Relaxed surfaces of Ta5B2C4 (P63/mmc)

Miller indices refer to the conventional cell with roughly a = 3.1 Å, c = 27.3 Å. A slab's termination, or an adsorbate's site, needn't be the most stable one. Unless it was free, the lattice is the bulk crystal's, which may come from another functional.

A (10-13) slab with B2C2Ta2 beyond the crystal's formula (B20C38Ta47), relaxed in r2SCAN:
105
Lattice="3.1275 0 0 1.5638 28.5981 0 0 0 32.5777" pbc="T T F"
Ta 3.128 20.589 7.831
B 1.564 18.817 8.041
B 3.128 18.402 8.56
C 1.564 21.707 8.749
Ta 1.564 16.821 9.392
C 3.128 15.294 9.655
Ta 3.128 22.55 10.087
Ta 1.564 19.877 10.208
Ta 1.564 13.898 10.286
C 3.128 12.348 10.555
B 3.128 18.109 10.667
C 1.564 23.669 11.133
Ta 1.564 10.901 11.209
C 3.128 20.945 11.402
C 3.128 9.35 11.474
B 1.564 17.874 11.488
Ta 3.128 16.091 11.88
Ta 1.564 7.92 12.172
C 1.564 14.54 12.261
Ta 3.128 24.513 12.43
C 3.128 6.383 12.466
Ta 1.564 21.884 12.67
Ta 3.128 13.01 12.778
Ta 3.128 19.157 12.849
Ta 1.564 4.99 13.14
C 1.564 11.566 13.213
B 1.564 17.366 13.225
B 3.128 3.196 13.439
C 1.564 25.671 13.477
C 3.128 28.551 13.501
Ta 3.128 10.102 13.674
C 3.128 22.925 13.797
B 1.564 2.793 14.087
B 3.128 17.127 14.078
C 1.564 20.194 14.057
C 1.564 8.581 14.168
Ta 1.564 15.283 14.415
Ta 3.128 0.898 14.47
Ta 3.128 26.815 14.527
Ta 3.128 7.105 14.665
C 3.128 13.765 14.847
Ta 1.564 23.954 15.007
C 1.564 5.615 15.157
Ta 1.564 12.25 15.319
Ta 3.128 21.254 15.277
Ta 1.564 18.421 15.43
Ta 3.128 4.121 15.652
C 3.128 10.783 15.813
B 3.128 16.596 15.811
B 1.564 2.264 15.91
C 1.564 27.718 15.911
C 3.128 25.002 16.128
Ta 1.564 9.297 16.289
C 1.564 22.19 16.45
B 1.564 16.33 16.668
C 3.128 19.474 16.667
B 3.128 1.998 16.767
C 3.128 7.81 16.764
Ta 3.128 14.472 16.926
Ta 1.564 0.172 17.147
Ta 1.564 6.343 17.258
Ta 1.564 25.938 17.301
C 1.564 12.978 17.421
Ta 3.128 23.238 17.571
C 3.128 4.829 17.731
Ta 3.128 11.489 17.913
Ta 3.128 17.695 18.108
Ta 1.564 20.377 18.051
Ta 1.564 3.311 18.163
C 1.564 10.013 18.41
B 3.128 1.467 18.5
B 1.564 15.801 18.491
C 3.128 26.998 18.52
C 1.564 24.267 18.781
Ta 3.128 8.492 18.904
B 3.128 15.398 19.138
C 1.564 18.641 19.077
C 3.128 21.52 19.101
B 1.564 1.228 19.353
C 1.564 7.027 19.364
Ta 1.564 13.603 19.438
Ta 1.564 28.034 19.728
Ta 3.128 5.583 19.799
Ta 3.128 25.308 19.908
C 3.128 12.211 20.112
Ta 1.564 22.678 20.148
C 1.564 4.054 20.317
Ta 1.564 10.674 20.406
Ta 3.128 2.502 20.698
B 1.564 0.72 21.09
C 3.128 9.244 21.103
C 1.564 26.247 21.176
Ta 1.564 7.693 21.368
C 3.128 23.523 21.444
B 3.128 0.484 21.911
C 3.128 6.245 22.023
Ta 1.564 4.696 22.292
Ta 3.128 27.315 22.369
Ta 1.564 24.641 22.491
C 3.128 3.3 22.922
Ta 1.564 1.773 23.186
C 3.128 25.485 23.828
B 3.128 0.191 24.018
B 3.128 28.374 24.537
Ta 1.564 26.603 24.747

A (10-13) slab with B8C2Ta9 beyond the crystal's formula (B24C34Ta49), relaxed in r2SCAN:
107
Lattice="3.1275 0 0 1.5638 28.5981 0 0 0 29.9808" pbc="T T F"
Ta 3.128 20.588 7.714
B 1.564 18.834 7.945
B 3.128 18.429 8.497
B 3.128 4.429 8.584
C 1.564 21.759 8.606
B 1.564 4.289 9.089
Ta 1.564 16.832 9.298
C 3.128 15.297 9.576
Ta 3.128 2.445 9.687
Ta 3.128 22.655 9.834
Ta 3.128 28.295 9.775
Ta 1.564 25.509 9.89
Ta 1.564 19.953 10.107
Ta 1.564 13.895 10.225
C 3.128 12.355 10.528
B 3.128 18.149 10.541
Ta 3.128 5.506 10.591
C 3.128 0.609 10.88
B 1.564 3.746 10.877
C 3.128 26.505 10.948
C 1.564 23.771 11.064
Ta 1.564 10.919 11.199
C 3.128 21.046 11.277
B 1.564 17.917 11.366
C 3.128 9.348 11.474
B 3.128 3.486 11.763
Ta 3.128 16.111 11.775
Ta 1.564 7.934 12.05
Ta 1.564 1.601 12.172
C 1.564 14.552 12.19
Ta 1.564 27.419 12.215
Ta 3.128 24.747 12.37
Ta 1.564 22.084 12.467
C 3.128 6.382 12.583
Ta 3.128 13.024 12.738
Ta 3.128 19.233 12.701
Ta 1.564 4.843 13.089
B 1.564 17.413 13.097
C 1.564 11.576 13.197
B 3.128 2.979 13.484
C 3.128 28.447 13.491
C 1.564 25.725 13.631
Ta 3.128 10.096 13.695
C 3.128 22.986 13.751
B 3.128 17.154 13.933
C 1.564 20.281 13.889
C 1.564 8.561 14.126
B 1.564 2.722 14.343
Ta 1.564 15.306 14.318
Ta 3.128 0.883 14.742
Ta 3.128 7.108 14.689
C 3.128 13.788 14.817
Ta 3.128 26.711 14.851
Ta 1.564 23.981 14.99
Ta 3.128 21.251 15.13
C 1.564 5.576 15.163
Ta 1.564 18.48 15.239
Ta 1.564 12.255 15.292
B 3.128 16.641 15.638
Ta 3.128 4.058 15.663
C 3.128 10.802 15.854
B 1.564 2.209 16.048
C 1.564 27.68 16.092
C 3.128 24.975 16.23
Ta 1.564 9.268 16.286
C 1.564 22.236 16.35
B 1.564 16.384 16.497
C 3.128 19.514 16.49
C 3.128 7.787 16.784
B 3.128 1.95 16.884
Ta 3.128 14.52 16.892
Ta 1.564 6.339 17.243
Ta 1.564 0.13 17.28
C 1.564 12.982 17.398
Ta 1.564 25.877 17.514
Ta 3.128 23.215 17.611
C 3.128 4.811 17.791
Ta 3.128 17.762 17.809
Ta 1.564 20.542 17.765
Ta 3.128 11.429 17.93
Ta 1.564 3.253 18.206
B 1.564 15.878 18.218
C 1.564 10.015 18.507
B 3.128 1.446 18.615
C 3.128 26.915 18.704
Ta 3.128 8.444 18.782
C 1.564 24.19 18.917
C 3.128 21.457 19.033
B 3.128 15.618 19.104
C 1.564 18.754 19.101
B 1.564 1.214 19.44
Ta 1.564 13.857 19.39
C 1.564 7.008 19.452
Ta 3.128 5.468 19.756
Ta 1.564 28.009 19.873
Ta 1.564 22.453 20.091
Ta 3.128 25.306 20.147
Ta 3.128 19.667 20.206
Ta 1.564 16.919 20.294
C 1.564 4.067 20.405
Ta 3.128 2.531 20.683
B 3.128 15.074 20.892
B 1.564 14.934 21.397
C 1.564 26.202 21.375
B 1.564 0.934 21.484
B 3.128 0.529 22.036
Ta 3.128 27.373 22.267

A (10-13) slab with C12Ta17 beyond the crystal's formula (B12C36Ta47), relaxed in r2SCAN:
95
Lattice="3.1275 0 0 1.5638 28.5981 0 0 0 28.1586" pbc="T T F"
Ta 3.128 1.993 7.695
Ta 3.128 27.868 7.697
Ta 1.564 25.093 7.889
C 1.564 3.068 8.676
C 3.128 0.224 8.817
C 3.128 26.1 8.894
Ta 3.128 12.989 9.05
C 1.564 23.4 9.077
C 1.564 11.589 9.286
Ta 1.564 18.317 9.614
C 3.128 16.881 9.825
Ta 3.128 3.86 10.044
Ta 3.128 10.131 10.034
Ta 1.564 1.18 10.07
Ta 1.564 27.077 10.187
C 1.564 8.581 10.348
Ta 3.128 24.359 10.283
Ta 1.564 15.455 10.413
Ta 1.564 21.754 10.431
B 3.128 19.77 10.727
C 3.128 13.878 10.917
Ta 3.128 7.224 11.007
C 3.128 2.22 11.332
B 1.564 5.314 11.272
C 3.128 28.06 11.446
Ta 1.564 12.361 11.491
B 1.564 19.54 11.585
C 3.128 22.575 11.636
C 1.564 25.339 11.566
C 3.128 10.855 12.001
Ta 3.128 17.649 12.041
B 3.128 5.054 12.175
Ta 1.564 9.379 12.532
C 1.564 16.107 12.484
Ta 1.564 3.238 12.613
Ta 3.128 0.466 12.682
Ta 3.128 26.291 12.824
Ta 1.564 23.566 12.86
C 3.128 7.871 13.025
Ta 3.128 14.586 12.974
Ta 3.128 20.778 12.977
B 1.564 18.953 13.372
Ta 1.564 6.337 13.516
C 1.564 13.125 13.554
C 1.564 1.424 13.927
B 3.128 4.522 13.936
C 1.564 27.32 14.031
Ta 3.128 11.606 14.079
C 3.128 24.489 14.127
B 3.128 18.689 14.223
C 1.564 21.787 14.231
C 1.564 10.086 14.604
Ta 1.564 16.874 14.643
B 1.564 4.258 14.787
C 3.128 15.34 15.134
Ta 3.128 2.433 15.181
Ta 3.128 8.625 15.185
Ta 1.564 25.518 15.335
Ta 3.128 28.244 15.298
Ta 1.564 19.973 15.546
Ta 3.128 22.745 15.477
Ta 1.564 13.832 15.627
C 1.564 7.104 15.674
B 3.128 18.157 15.983
Ta 3.128 5.562 16.118
C 3.128 12.356 16.157
C 3.128 0.636 16.522
B 1.564 3.671 16.574
C 3.128 26.47 16.592
Ta 1.564 10.85 16.668
C 1.564 23.749 16.713
C 3.128 20.992 16.827
B 1.564 17.897 16.886
C 3.128 9.333 17.242
Ta 3.128 15.987 17.151
B 3.128 3.441 17.431
Ta 1.564 1.457 17.727
Ta 1.564 7.756 17.745
C 1.564 14.63 17.811
Ta 1.564 27.45 17.876
Ta 3.128 24.732 17.971
Ta 3.128 13.08 18.124
Ta 3.128 19.351 18.115
Ta 1.564 22.031 18.088
C 3.128 6.33 18.334
Ta 1.564 4.894 18.545
C 1.564 11.622 18.873
Ta 3.128 10.223 19.109
C 3.128 28.41 19.081
C 3.128 22.987 19.342
C 1.564 25.709 19.265
C 1.564 20.143 19.483
Ta 3.128 26.716 20.27
Ta 3.128 21.218 20.463
Ta 1.564 23.941 20.461
